Relaxed structures from a DFT study of an O vacancy near the interface of nitrided SiO2 on the polar faces of 4H-SiC

They can include metastable forms and reference structures, such as a clean host or a free molecule. Learned potentials proposed many of the starting structures, and made any amorphous part.

A periodic cell (C166H6N26O123Si244, charge +2), relaxed in HSE06:
565
Lattice="10.6704 11.089 0 -11.524 11.089 0 -0.4669 -0.38 26.8402" pbc="T T T"
C -3.533 11.786 0.562
C 7.564 11.787 0.562
C 3.291 7.29 0.706
C 0.208 7.942 0.695
C -9.491 13.148 0.733
C 1.607 13.147 0.73
C 2.863 18.38 0.705
C -0.22 19.032 0.695
C -0.965 2.936 0.822
C -4.758 6.516 0.764
C -1.392 14.025 0.819
C -5.185 17.605 0.767
C 1.217 5.057 0.888
N -2.722 8.785 0.913
N 8.375 8.785 0.913
N -5.69 9.565 0.895
N 5.407 9.565 0.895
N -0.551 10.968 0.921
N 10.546 10.968 0.923
C 0.79 16.146 0.885
N -1.847 5.822 1.033
N -8.645 10.248 0.966
N 2.452 10.248 0.966
N -6.515 12.465 0.951
N 4.582 12.464 0.95
N -4.426 14.695 0.996
N 6.671 14.695 0.996
N -7.328 15.372 1
N 3.769 15.372 0.998
N -2.274 16.911 1.032
Si -6.069 7.853 1.302
Si 5.028 7.853 1.303
Si 1.994 8.548 1.347
Si -1.049 9.285 1.312
Si -3.992 10.005 1.275
Si 7.105 10.006 1.275
Si -1.791 12.221 1.326
Si 9.305 12.221 1.327
Si 1.566 19.637 1.347
Si -1.476 20.375 1.313
Si 0.767 3.33 1.444
Si 2.948 5.516 1.444
Si -3.049 7.074 1.42
Si -6.957 10.757 1.384
Si 4.141 10.757 1.384
Si -9.945 11.411 1.378
Si 1.153 11.411 1.376
Si -4.841 12.99 1.369
Si 6.258 12.99 1.369
Si -7.763 13.677 1.383
Si 3.336 13.676 1.382
Si 0.341 14.419 1.441
Si 2.521 16.605 1.442
Si -3.476 18.165 1.421
Si -2.32 4.134 1.452
Si -0.159 6.248 1.485
Si -2.746 15.224 1.45
Si -5.68 15.866 1.454
Si 5.418 15.865 1.453
Si -0.586 17.337 1.484
C -6.104 7.773 3.216
C 4.993 7.773 3.216
C 1.992 8.496 3.244
C -0.97 9.238 3.225
C -3.968 10.029 3.203
C 7.129 10.029 3.203
C -1.839 12.221 3.23
C 9.257 12.221 3.231
C 1.565 19.585 3.244
C -1.398 20.327 3.225
C 0.747 3.333 3.311
C -2.265 4.087 3.318
C 2.883 5.564 3.312
C -0.119 6.287 3.336
C -3.119 7.056 3.295
C -6.955 10.733 3.27
C 4.142 10.733 3.269
C -9.945 11.467 3.267
C 1.152 11.467 3.266
C -4.812 12.944 3.26
C 6.285 12.944 3.259
C -7.81 13.68 3.278
C 3.287 13.68 3.277
C 0.321 14.421 3.309
C -2.692 15.176 3.317
C -5.667 15.917 3.32
C 5.43 15.917 3.318
C 2.456 16.653 3.31
C -0.546 17.376 3.335
C -3.546 18.146 3.295
Si 0.3 1.604 3.895
Si 2.454 3.83 3.923
Si -0.55 4.56 3.933
Si -3.54 5.328 3.932
Si 4.583 6.064 3.915
Si 1.591 6.787 3.918
Si -1.408 7.538 3.914
Si -4.399 8.297 3.869
Si 6.698 8.299 3.87
Si -7.388 9.005 3.873
Si 3.709 9.006 3.874
Si 0.723 9.738 3.882
Si -2.258 10.485 3.854
Si 8.838 10.486 3.856
Si -5.248 11.229 3.888
Si 5.85 11.229 3.89
Si -8.238 11.958 3.902
Si 2.861 11.958 3.902
Si -0.126 12.693 3.893
Si -3.116 13.441 3.898
Si 7.981 13.441 3.901
Si -6.097 14.179 3.907
Si 5.001 14.178 3.908
Si 2.028 14.918 3.921
Si -0.975 15.649 3.93
Si -3.967 16.418 3.931
Si 4.157 17.152 3.915
Si 1.165 17.876 3.917
Si -1.835 18.628 3.914
Si 0.295 20.827 3.882
C 0.299 1.608 5.788
C 2.447 3.836 5.808
C -0.549 4.569 5.813
C -3.541 5.325 5.813
C 4.579 6.065 5.803
C 1.587 6.792 5.809
C -1.411 7.538 5.803
C -4.404 8.283 5.779
C 6.693 8.284 5.779
C -7.388 9.004 5.782
C 3.709 9.005 5.783
C 0.726 9.737 5.782
C -2.262 10.48 5.763
C 8.835 10.48 5.763
C -5.249 11.227 5.791
C 5.848 11.228 5.791
C -8.235 11.963 5.798
C 2.863 11.963 5.798
C -0.127 12.697 5.788
C -3.112 13.44 5.794
C 7.984 13.44 5.794
C -6.092 14.183 5.798
C 5.005 14.183 5.798
C 2.021 14.924 5.806
C -0.975 15.658 5.812
C -3.967 16.415 5.813
C 4.153 17.153 5.803
C 1.161 17.88 5.807
C -1.837 18.627 5.801
C 0.299 20.826 5.781
Si 0.735 3.335 6.41
Si -2.265 4.084 6.407
Si 2.875 5.565 6.416
Si -0.129 6.304 6.411
Si -3.119 7.049 6.418
Si -6.104 7.784 6.417
Si 4.994 7.786 6.418
Si 2.008 8.514 6.423
Si -0.979 9.258 6.409
Si -3.969 9.998 6.402
Si 7.128 10 6.407
Si -6.958 10.729 6.41
Si 4.141 10.729 6.414
Si -9.945 11.46 6.398
Si 1.155 11.459 6.397
Si -1.833 12.198 6.388
Si 9.262 12.199 6.395
Si -4.819 12.949 6.411
Si 6.28 12.949 6.418
Si -7.798 13.69 6.41
Si 3.302 13.69 6.411
Si 0.311 14.425 6.406
Si -2.691 15.175 6.402
Si -5.674 15.915 6.418
Si 5.425 15.913 6.422
Si 2.45 16.653 6.415
Si -0.554 17.395 6.407
Si -3.547 18.142 6.416
Si 1.579 19.603 6.421
Si -1.408 20.349 6.411
C -1.409 1.105 8.276
C 0.735 3.339 8.296
C -2.271 4.091 8.283
C -5.25 4.823 8.313
C 2.877 5.565 8.298
C -0.134 6.311 8.29
C -3.117 7.046 8.315
C -6.106 7.778 8.312
C 4.991 7.78 8.313
C -9.093 8.512 8.323
C 2.005 8.513 8.325
C -0.978 9.262 8.31
C -3.971 9.995 8.304
C 7.125 9.997 8.304
C -6.96 10.728 8.314
C 4.138 10.728 8.314
C -9.942 11.456 8.282
C 1.157 11.455 8.283
C -1.834 12.194 8.277
C -4.82 12.953 8.31
C 6.278 12.953 8.31
C -7.793 13.695 8.294
C 3.306 13.694 8.293
C 0.311 14.428 8.294
C -2.697 15.181 8.283
C -5.679 15.914 8.313
C 2.451 16.653 8.297
C -0.559 17.401 8.288
C -3.545 18.138 8.313
C -1.406 20.352 8.308
Si -1.426 13.93 8.848
Si -1.007 2.839 8.862
Si -3.967 3.594 8.933
Si 1.162 5.098 8.886
Si -1.83 5.805 8.928
Si -4.826 6.546 8.939
Si 6.27 6.552 8.938
Si 0.293 8.021 8.946
Si -2.684 8.77 8.93
Si 8.411 8.778 8.935
Si -5.681 9.494 8.936
Si 5.42 9.498 8.944
Si -8.673 10.236 8.946
Si -11.643 10.986 8.931
Si -0.54 10.983 8.922
Si -3.538 11.717 8.912
Si 7.559 11.72 8.931
Si -6.533 12.456 8.924
Si 4.571 12.456 8.936
Si -9.492 13.169 8.883
Si 1.612 13.168 8.882
Si -4.397 14.687 8.916
Si -7.383 15.42 8.942
Si 3.718 15.417 8.944
Si 0.738 16.189 8.883
Si -2.256 16.904 8.916
Si -0.136 19.115 8.946
Si -7.811 7.281 8.951
Si 3.287 7.282 8.953
Si 2.431 10.236 8.951
C -1.014 2.837 10.713
C 1.164 5.112 10.75
C -9.479 13.159 10.748
C 1.619 13.158 10.746
C -1.437 13.929 10.71
C 0.738 16.2 10.749
C -3.96 3.6 10.829
C -1.826 5.803 10.834
C -4.824 6.547 10.839
C -2.683 8.78 10.83
C 8.413 8.785 10.832
C -5.687 9.485 10.844
C 5.412 9.486 10.847
C -11.635 10.995 10.838
C -0.534 10.993 10.846
C -3.537 11.725 10.828
C 7.56 11.725 10.83
C -6.542 12.456 10.834
C 4.565 12.457 10.833
C -4.389 14.69 10.825
C -2.251 16.906 10.826
C -5.25 17.638 10.838
C -7.82 7.273 10.862
C 3.278 7.274 10.863
C 0.279 8.019 10.86
C -8.68 10.23 10.861
C 2.421 10.231 10.867
C -7.379 15.422 10.856
C 3.719 15.42 10.856
C -0.15 19.11 10.859
Si 0.728 3.339 11.138
Si 0.316 14.429 11.135
Si -1.391 1.147 11.432
Si -2.234 4.064 11.433
Si -3.109 7.044 11.428
Si -3.982 9.99 11.425
Si -6.971 10.721 11.442
Si -1.809 12.233 11.382
Si -4.84 12.963 11.379
Si 6.272 12.965 11.436
Si -2.656 15.177 11.371
Si -3.539 18.15 11.429
Si -5.232 4.821 11.475
Si 2.839 5.548 11.486
Si -0.123 6.277 11.485
Si -6.115 7.747 11.485
Si 4.982 7.757 11.489
Si -9.117 8.496 11.48
Si 1.984 8.498 11.483
Si -0.978 9.274 11.463
Si 7.117 10.006 11.451
Si 4.14 10.73 11.458
Si -9.941 11.487 11.495
Si 1.172 11.488 11.499
Si -7.83 13.701 11.455
Si 3.282 13.692 11.456
Si -5.668 15.924 11.467
Si 2.42 16.632 11.483
Si -0.542 17.373 11.482
Si -1.409 20.376 11.471
C 0.732 3.333 12.863
C 0.306 14.419 12.862
C -1.372 1.175 13.331
C -3.1 7.062 13.298
C -3.991 10.009 13.328
C 7.106 10.014 13.338
C -6.971 10.715 13.339
C 4.134 10.715 13.349
C -4.857 12.972 13.322
C 6.255 12.977 13.306
C -2.616 15.162 13.342
C -3.527 18.155 13.296
C -2.196 4.052 13.352
C -5.193 4.834 13.392
C 2.82 5.507 13.428
C -0.131 6.256 13.442
C -6.134 7.723 13.415
C 4.966 7.724 13.415
C -9.135 8.487 13.367
C 1.963 8.489 13.371
C -0.988 9.316 13.382
C -1.798 12.263 13.379
C -7.836 13.71 13.372
C 3.26 13.704 13.366
C -5.619 15.926 13.389
C 2.395 16.596 13.424
C -0.557 17.343 13.441
C -1.415 20.407 13.382
C -9.936 11.511 13.487
C 1.16 11.51 13.493
Si -3.128 13.468 13.561
Si 0.35 1.846 13.887
Si -2.694 2.359 13.922
Si 2.198 3.747 13.883
Si -0.379 4.385 13.892
Si -3.434 5.327 13.92
Si -4.406 8.248 13.949
Si -7.426 8.978 13.924
Si 3.681 8.988 13.926
Si -2.3 10.531 13.893
Si 8.798 10.561 13.944
Si -5.285 11.227 13.881
Si 5.826 11.256 13.944
Si -0.033 12.945 13.902
Si 1.797 14.832 13.871
Si -0.775 15.485 13.894
Si -3.873 16.446 13.916
Si -1.42 7.577 13.955
Si 6.695 8.275 13.967
Si -8.204 11.987 13.99
Si 2.913 11.982 14.004
Si -6.124 14.245 13.988
Si 4.997 14.218 13.99
Si -1.848 18.681 13.954
Si -6.547 5.955 14.057
Si 4.542 5.971 14.051
Si 1.562 6.739 14.086
Si -10.385 9.747 14.066
Si 0.723 9.746 14.069
Si 1.141 17.827 14.084
C 0.729 3.304 15.179
C 0.313 14.397 15.182
H -4.382 8.311 15.438
H 6.714 8.257 15.447
O -3.137 5.466 15.53
O 3.484 8.943 15.548
O -7.616 8.962 15.547
O -3.528 16.513 15.521
O -2.711 2.195 15.558
O -2.553 10.745 15.573
O 8.545 10.745 15.576
O -7.884 12.075 15.617
O 3.21 12.064 15.624
O 4.551 5.647 15.688
N -1.598 7.791 15.666
N -5.27 11.465 15.661
N 5.87 11.507 15.684
N 4.942 14.196 15.749
O 4.12 16.763 15.695
N -2.017 18.869 15.664
N 0.733 9.433 15.812
N -6.093 14.184 15.752
N 0.306 20.521 15.808
N 1.628 6.805 15.865
N 1.213 17.894 15.86
Si 7.491 11.851 16.191
H 0.711 3.276 16.266
Si -8.971 8.449 16.29
Si 2.134 8.445 16.291
Si -6.506 12.589 16.301
Si 4.627 12.559 16.292
H 0.308 14.373 16.269
Si -2.11 6.328 16.432
Si -3.818 11.229 16.377
Si -2.514 17.41 16.423
O -0.738 5.462 16.7
Si -0.607 8.768 16.696
Si -6.492 15.588 16.743
Si 4.583 15.582 16.737
O -1.144 16.533 16.682
Si -1.047 19.873 16.695
Si 0.613 6.263 17.188
Si 0.196 17.353 17.18
O -4.971 5.176 17.705
O -2.89 6.795 17.737
O 0.03 7.692 17.729
O -5.379 16.266 17.704
O -3.283 17.84 17.742
O -0.395 18.776 17.71
O -8.511 8.452 17.815
O 2.576 8.455 17.817
O -1.351 9.695 17.806
O -3.668 11.803 17.804
O 7.481 11.969 17.766
O -7.573 14.993 17.83
O 3.496 15.019 17.84
O -1.743 20.788 17.827
O -6.605 12.592 17.908
O 4.469 12.608 17.904
Si -4.212 6.331 18.532
Si -4.626 17.44 18.528
O 1.163 5.659 18.607
O 0.731 16.749 18.606
O -5.129 7.658 18.729
O 5.989 7.678 18.687
O 0.301 0.653 18.815
O -0.121 11.709 18.804
Si -7.514 13.666 18.775
Si 3.571 13.675 18.762
O -8.991 13.067 18.962
O 2.087 13.075 18.97
Si -1.051 10.445 19.216
Si -1.502 21.573 19.217
O 6.042 10.341 19.313
Si 7.201 11.481 19.272
Si -8.644 8.852 19.361
Si 2.484 8.855 19.365
O -5.065 10.287 19.391
O -9.005 10.425 19.393
O 2.098 10.423 19.414
Si -3.902 11.407 19.399
Si -9.796 11.827 19.578
Si 1.305 11.824 19.58
Si 5.557 8.84 19.736
Si -5.583 8.777 19.804
O -2.486 10.817 19.799
O 8.585 10.855 19.771
O -3.63 5.785 19.921
O -4.072 16.886 19.928
Si 0.696 6.37 20.037
O -7.17 8.737 20.002
O 3.968 8.758 19.97
Si 0.254 17.459 20.032
O -0.941 6.205 20.124
O 1.45 7.827 20.084
O -4.083 12.811 20.134
O 6.995 12.825 20.137
O -1.38 17.288 20.118
O 0.983 18.927 20.075
O -6.876 13.864 20.228
O 4.196 13.879 20.224
O -0.35 9.788 20.549
O -0.796 20.925 20.562
Si -2.274 5.508 20.764
Si -2.712 16.596 20.759
O -2.158 3.884 20.885
O -2.592 14.965 20.855
O 6.239 8.457 21.138
O -4.914 8.407 21.21
O -10.104 11.972 21.169
O 0.953 11.959 21.166
Si -3.178 2.705 21.348
O 1.202 5.659 21.401
Si -3.591 13.793 21.355
O 0.766 16.757 21.399
Si 4.705 13.702 21.747
Si -10.887 10.697 21.836
Si 0.208 10.663 21.831
Si -6.389 13.69 21.763
O -4.967 14.457 21.898
O 6.12 14.478 21.89
O -3.533 10.421 22.142
O -2.528 6.148 22.214
O 7.631 10.408 22.159
O -6.072 12.153 22.18
O 5.024 12.167 22.17
O -2.953 17.193 22.226
O -2.465 1.83 22.508
Si -4.499 9.194 22.546
Si 6.627 9.202 22.502
O -2.864 12.904 22.491
O -0.566 0.075 22.776
O -9.835 9.932 22.8
O 1.271 9.923 22.797
O -1.024 11.081 22.759
O -7.528 14.203 22.761
O 3.563 14.206 22.753
Si 1.299 5.772 23.008
Si -2.569 11.392 23.001
Si 8.546 11.418 23.011
Si 0.869 16.867 23.006
O -5.777 9.81 23.3
O 5.34 9.815 23.25
O 7.349 8.144 23.436
O 1.847 4.361 23.532
Si -3.353 6.61 23.503
O 2.341 6.914 23.463
O -3.723 8.171 23.473
Si 4.871 11.324 23.544
O 1.419 15.456 23.532
Si -3.788 17.684 23.499
O 1.911 18.009 23.461
Si -6.241 11.327 23.566
O -4.692 5.721 23.681
O -5.119 16.784 23.688
O -0.089 6.102 23.753
O -0.519 17.194 23.753
O -7.802 11.313 23.88
O 3.31 11.301 23.873
Si 3.192 3.658 24.045
Si 2.767 14.751 24.037
Si -9.064 10.364 24.165
Si 2.045 10.361 24.161
O -2.929 11.081 24.56
O 8.195 11.097 24.573
O -6.514 7.319 24.686
O 4.587 7.313 24.686
O 4.203 4.678 24.782
Si -5.801 5.869 24.835
Si 5.295 5.862 24.84
O -2.447 6.521 24.813
Si -8.108 7.527 24.799
Si 2.993 7.523 24.8
O 5.721 11.949 24.792
O -5.386 11.964 24.804
O 3.78 15.772 24.774
O -2.878 17.619 24.811
O -8.535 9.059 24.928
O 2.564 9.055 24.929
Si -0.961 6.04 25.114
O -10.011 11.227 25.139
O 1.094 11.231 25.126
O -8.873 13.627 25.078
O 2.227 13.632 25.073
Si -1.394 17.132 25.112
O -0.045 2.165 25.233
O -0.469 13.252 25.23
O -2.816 2.356 25.37
O -3.234 13.435 25.36
O -1.112 4.465 25.495
Si -3.92 11.946 25.527
Si 7.181 11.948 25.525
O -1.546 15.554 25.489
Si 1.43 1.657 25.696
Si 1.01 12.747 25.691
Si -1.357 2.906 25.845
Si -1.78 13.995 25.842
O 2.547 6.716 26.143
O -0.291 7.134 26.144
O 2.118 17.808 26.142
O -0.721 18.223 26.144
O -4.99 5.878 26.224
O -5.416 16.963 26.228
H 0.789 4.681 26.639
H 0.362 15.772 26.636
